Relaxed structures from a DFT study of these cases:
- Pt vacancy in PtAl2 (Fm-3m)
- Al vacancy in PtAl2 (Fm-3m)
- interstitial Al in PtAl2 (Fm-3m)
- interstitial Pt in PtAl2 (Fm-3m)
- Pt on Al's site in PtAl2 (Fm-3m)
- Al on Pt's site in PtAl2 (Fm-3m)

They can include metastable forms and reference structures, such as a clean host or a free molecule. Learned potentials proposed many of the starting structures, and made any amorphous part.

A periodic cell (Al129Pt63), relaxed in r2SCAN:
192
Lattice="0 11.8118 11.8118 11.8118 0 11.8118 11.8118 11.8118 0" pbc="T T T"
Al 0 0 0
Pt 2.959 2.959 0
Pt 5.906 5.906 0
Pt 8.852 8.852 0
Al 1.529 1.529 1.529
Al 4.43 4.43 1.477
Al 7.382 7.382 1.477
Al 10.283 10.283 1.529
Pt 2.959 0 2.959
Pt 0 2.959 2.959
Pt 5.909 2.955 2.955
Pt 2.955 5.909 2.955
Pt 8.857 5.903 2.955
Pt 5.903 8.857 2.955
Pt 11.812 8.852 2.959
Pt 8.852 11.812 2.959
Al 4.43 1.477 4.43
Al 1.477 4.43 4.43
Al 4.428 4.428 4.428
Al 7.381 4.431 4.431
Al 4.431 7.381 4.431
Al 7.383 7.383 4.428
Al 10.335 7.382 4.43
Al 7.382 10.335 4.43
Al 10.336 10.336 4.44
Al 13.288 10.336 4.44
Al 10.336 13.288 4.44
Al 13.288 13.288 4.44
Pt 5.906 0 5.906
Pt 2.955 2.955 5.909
Pt 8.857 2.955 5.903
Pt 0 5.906 5.906
Pt 5.906 5.906 5.906
Pt 11.812 5.906 5.906
Pt 2.955 8.857 5.903
Pt 8.857 8.857 5.909
Pt 14.767 8.857 5.909
Pt 5.906 11.812 5.906
Pt 11.812 11.812 5.914
Pt 8.857 14.767 5.909
Al 7.382 1.477 7.382
Al 4.431 4.431 7.381
Al 7.383 4.428 7.383
Al 10.335 4.43 7.382
Al 1.477 7.382 7.382
Al 4.428 7.383 7.383
Al 7.381 7.381 7.381
Al 10.337 7.382 7.382
Al 13.286 7.382 7.382
Al 4.43 10.335 7.382
Al 7.382 10.337 7.382
Al 10.334 10.334 7.386
Al 13.289 10.334 7.386
Al 16.242 10.337 7.382
Al 7.382 13.286 7.382
Al 10.334 13.289 7.386
Al 13.289 13.289 7.386
Al 16.242 13.286 7.382
Al 10.337 16.242 7.382
Al 13.286 16.242 7.382
Pt 8.852 0 8.852
Pt 5.903 2.955 8.857
Pt 11.812 2.959 8.852
Pt 2.955 5.903 8.857
Pt 8.857 5.909 8.857
Pt 14.767 5.909 8.857
Pt 0 8.852 8.852
Pt 5.909 8.857 8.857
Pt 11.812 8.859 8.859
Pt 17.714 8.857 8.857
Pt 2.959 11.812 8.852
Pt 8.859 11.812 8.859
Pt 14.765 11.812 8.859
Pt 5.909 14.767 8.857
Pt 11.812 14.765 8.859
Pt 8.857 17.714 8.857
Al 10.283 1.529 10.283
Al 7.382 4.43 10.335
Al 10.336 4.44 10.336
Al 13.288 4.44 10.336
Al 4.43 7.382 10.335
Al 7.382 7.382 10.337
Al 10.334 7.386 10.334
Al 13.289 7.386 10.334
Al 16.242 7.382 10.337
Al 1.529 10.283 10.283
Al 4.44 10.336 10.336
Al 7.386 10.334 10.334
Al 10.336 10.336 10.336
Al 13.288 10.336 10.336
Al 16.238 10.334 10.334
Al 19.184 10.336 10.336
Al 4.44 13.288 10.336
Al 7.386 13.289 10.334
Al 10.336 13.288 10.336
Al 13.288 13.288 10.336
Al 16.238 13.289 10.334
Al 19.184 13.288 10.336
Al 7.382 16.242 10.337
Al 10.334 16.238 10.334
Al 13.289 16.238 10.334
Al 16.242 16.242 10.337
Al 10.336 19.184 10.336
Al 13.288 19.184 10.336
Pt 8.852 2.959 11.812
Pt 5.906 5.906 11.812
Pt 11.812 5.914 11.812
Pt 2.959 8.852 11.812
Pt 8.859 8.859 11.812
Pt 14.765 8.859 11.812
Pt 5.914 11.812 11.812
Pt 11.812 11.812 11.812
Pt 17.71 11.812 11.812
Pt 8.859 14.765 11.812
Pt 14.765 14.765 11.812
Pt 11.812 17.71 11.812
Al 10.336 4.44 13.288
Al 13.288 4.44 13.288
Al 7.382 7.382 13.286
Al 10.334 7.386 13.289
Al 13.289 7.386 13.289
Al 16.242 7.382 13.286
Al 4.44 10.336 13.288
Al 7.386 10.334 13.289
Al 10.336 10.336 13.288
Al 13.288 10.336 13.288
Al 16.238 10.334 13.289
Al 19.184 10.336 13.288
Al 4.44 13.288 13.288
Al 7.386 13.289 13.289
Al 10.336 13.288 13.288
Al 13.288 13.288 13.288
Al 16.238 13.289 13.289
Al 19.184 13.288 13.288
Al 22.095 13.341 13.341
Al 7.382 16.242 13.286
Al 10.334 16.238 13.289
Al 13.289 16.238 13.289
Al 16.242 16.242 13.286
Al 19.194 16.241 13.289
Al 10.336 19.184 13.288
Al 13.288 19.184 13.288
Al 16.241 19.194 13.289
Al 13.341 22.095 13.341
Pt 8.857 5.909 14.767
Pt 5.909 8.857 14.767
Pt 11.812 8.859 14.765
Pt 8.859 11.812 14.765
Pt 14.765 11.812 14.765
Pt 11.812 14.765 14.765
Pt 17.714 14.767 14.767
Pt 14.767 17.714 14.767
Al 10.337 7.382 16.242
Al 13.286 7.382 16.242
Al 7.382 10.337 16.242
Al 10.334 10.334 16.238
Al 13.289 10.334 16.238
Al 16.242 10.337 16.242
Al 7.382 13.286 16.242
Al 10.334 13.289 16.238
Al 13.289 13.289 16.238
Al 16.242 13.286 16.242
Al 19.194 13.289 16.241
Al 10.337 16.242 16.242
Al 13.286 16.242 16.242
Al 16.243 16.243 16.243
Al 19.195 16.24 16.24
Al 22.147 16.241 16.241
Al 13.289 19.194 16.241
Al 16.24 19.195 16.24
Al 19.192 19.192 16.243
Al 16.241 22.147 16.241
Pt 8.857 8.857 17.714
Pt 11.812 11.812 17.71
Pt 14.767 14.767 17.714
Pt 17.718 17.718 17.718
Al 10.336 10.336 19.184
Al 13.288 10.336 19.184
Al 10.336 13.288 19.184
Al 13.288 13.288 19.184
Al 16.241 13.289 19.194
Al 13.289 16.241 19.194
Al 16.24 16.24 19.195
Al 19.192 16.243 19.192
Al 16.243 19.192 19.192
Al 19.195 19.195 19.195
Al 22.147 19.194 19.194
Al 19.194 22.147 19.194
Al 13.341 13.341 22.095
Al 16.241 16.241 22.147
Al 19.194 19.194 22.147
Al 22.095 22.095 22.095

A periodic cell (Al127Pt65), relaxed in r2SCAN:
192
Lattice="0 11.8118 11.8118 11.8118 0 11.8118 11.8118 11.8118 0" pbc="T T T"
Pt 5.917 5.917 0.001
Pt 8.847 8.847 0.001
Pt 1.476 1.476 1.476
Al 4.447 4.447 1.471
Al 7.382 7.382 1.491
Al 10.318 10.318 1.471
Pt 8.861 5.903 2.957
Pt 5.903 8.861 2.957
Al 4.447 1.471 4.447
Al 1.471 4.447 4.447
Al 4.421 4.421 4.421
Al 7.375 4.423 4.423
Al 4.423 7.375 4.423
Al 7.382 7.382 4.433
Al 10.342 7.39 4.423
Al 7.39 10.342 4.423
Al 10.344 10.344 4.421
Al 13.294 10.318 4.447
Al 10.318 13.294 4.447
Al 13.288 13.288 4.369
Pt 5.917 0.001 5.917
Pt 8.861 2.957 5.903
Pt 0.001 5.917 5.917
Pt 5.9 5.9 5.9
Pt 11.808 5.903 5.903
Pt 14.764 8.847 5.917
Pt 2.957 8.861 5.903
Pt 8.865 8.865 5.9
Pt 5.903 11.808 5.903
Pt 11.822 11.822 5.892
Pt 8.847 14.764 5.917
Pt 14.755 14.755 5.892
Al 7.382 1.491 7.382
Al 4.423 4.423 7.375
Al 7.382 4.433 7.382
Al 10.342 4.423 7.39
Al 1.491 7.382 7.382
Al 4.433 7.382 7.382
Al 7.382 7.382 7.382
Al 10.332 7.382 7.382
Al 13.273 7.382 7.382
Al 4.423 10.342 7.39
Al 7.382 10.332 7.382
Al 10.342 10.342 7.375
Al 13.285 10.338 7.384
Al 16.24 10.336 7.383
Al 7.382 13.273 7.382
Al 10.338 13.285 7.384
Al 13.288 13.288 7.379
Al 16.238 13.292 7.384
Al 10.336 16.24 7.383
Al 13.292 16.238 7.384
Pt 8.847 0.001 8.847
Pt 14.764 5.917 8.847
Pt 0.001 8.847 8.847
Pt 5.917 14.764 8.847
Pt 5.903 2.957 8.861
Pt 2.957 5.903 8.861
Pt 8.865 5.9 8.865
Pt 5.9 8.865 8.865
Pt 11.808 8.861 8.861
Pt 17.716 8.861 8.861
Pt 8.861 11.808 8.861
Pt 14.764 11.813 8.859
Pt 11.813 14.764 8.859
Pt 8.861 17.716 8.861
Al 10.318 1.471 10.318
Al 7.39 4.423 10.342
Al 10.344 4.421 10.344
Al 13.294 4.447 10.318
Al 4.423 7.39 10.342
Al 7.382 7.382 10.332
Al 10.342 7.375 10.342
Al 13.285 7.384 10.338
Al 16.24 7.383 10.336
Al 1.471 10.318 10.318
Al 4.421 10.344 10.344
Al 7.375 10.342 10.342
Al 10.338 10.338 10.338
Al 13.288 10.336 10.336
Al 16.24 10.337 10.337
Al 19.193 10.336 10.336
Al 4.447 13.294 10.318
Al 7.384 13.285 10.338
Al 10.336 13.288 10.336
Al 13.288 13.288 10.335
Al 16.24 13.289 10.336
Al 19.192 13.292 10.338
Al 7.383 16.24 10.336
Al 10.337 16.24 10.337
Al 13.289 16.24 10.336
Al 16.239 16.239 10.338
Al 10.336 19.193 10.336
Al 13.292 19.192 10.338
Pt 5.903 5.903 11.808
Pt 11.822 5.892 11.822
Pt 8.861 8.861 11.808
Pt 14.764 8.859 11.813
Pt 5.892 11.822 11.822
Pt 11.814 11.814 11.814
Pt 17.718 11.813 11.813
Pt 8.859 14.764 11.813
Pt 14.763 14.763 11.814
Pt 20.685 14.755 11.822
Pt 11.813 17.718 11.813
Pt 14.755 20.685 11.822
Al 10.318 4.447 13.294
Al 13.288 4.369 13.288
Al 7.382 7.382 13.273
Al 10.338 7.384 13.285
Al 13.288 7.378 13.288
Al 16.238 7.384 13.292
Al 4.447 10.318 13.294
Al 7.384 10.338 13.285
Al 10.336 10.336 13.288
Al 13.288 10.335 13.288
Al 16.24 10.336 13.289
Al 19.192 10.338 13.292
Al 4.369 13.288 13.288
Al 7.378 13.288 13.288
Al 10.335 13.288 13.288
Al 13.288 13.288 13.288
Al 16.241 13.288 13.288
Al 19.198 13.288 13.288
Al 22.208 13.288 13.288
Al 7.384 16.238 13.292
Al 10.336 16.24 13.289
Al 13.288 16.241 13.288
Al 16.24 16.24 13.288
Al 19.192 16.238 13.285
Al 10.338 19.192 13.292
Al 13.288 19.198 13.288
Al 16.238 19.192 13.285
Al 13.288 22.208 13.288
Pt 8.847 5.917 14.764
Pt 14.755 5.892 14.755
Pt 5.917 8.847 14.764
Pt 11.813 8.859 14.764
Pt 8.859 11.813 14.764
Pt 14.763 11.814 14.763
Pt 20.685 11.822 14.755
Pt 5.892 14.755 14.755
Pt 11.814 14.763 14.763
Pt 17.718 14.764 14.764
Pt 23.565 14.823 14.823
Pt 14.764 17.718 14.764
Pt 11.822 20.685 14.755
Pt 14.823 23.565 14.823
Al 10.336 7.383 16.24
Al 13.292 7.384 16.238
Al 7.383 10.336 16.24
Al 10.337 10.337 16.24
Al 13.289 10.336 16.24
Al 16.239 10.338 16.239
Al 7.384 13.292 16.238
Al 10.336 13.289 16.24
Al 13.288 13.288 16.241
Al 16.24 13.288 16.24
Al 19.192 13.285 16.238
Al 10.338 16.239 16.239
Al 13.288 16.24 16.24
Al 16.24 16.24 16.24
Al 19.193 16.24 16.24
Al 13.285 19.192 16.238
Al 16.24 19.193 16.24
Al 22.133 16.255 16.255
Al 19.194 19.194 16.255
Al 16.255 22.133 16.255
Pt 8.861 8.861 17.716
Pt 11.813 11.813 17.718
Pt 14.764 14.764 17.718
Pt 17.716 17.716 17.716
Al 10.336 10.336 19.193
Al 13.292 10.338 19.192
Al 10.338 13.292 19.192
Al 13.288 13.288 19.198
Al 16.238 13.285 19.192
Al 13.285 16.238 19.192
Al 16.24 16.24 19.193
Al 19.194 16.255 19.194
Al 16.255 19.194 19.194
Al 19.194 19.194 19.194
Al 22.133 19.194 19.194
Al 19.194 22.133 19.194
Pt 14.755 11.822 20.685
Pt 11.822 14.755 20.685
Al 16.255 16.255 22.133
Al 19.194 19.194 22.133
Al 22.133 22.133 22.133
Al 13.288 13.288 22.208
Pt 14.823 14.823 23.565
Pt 23.565 23.565 23.565
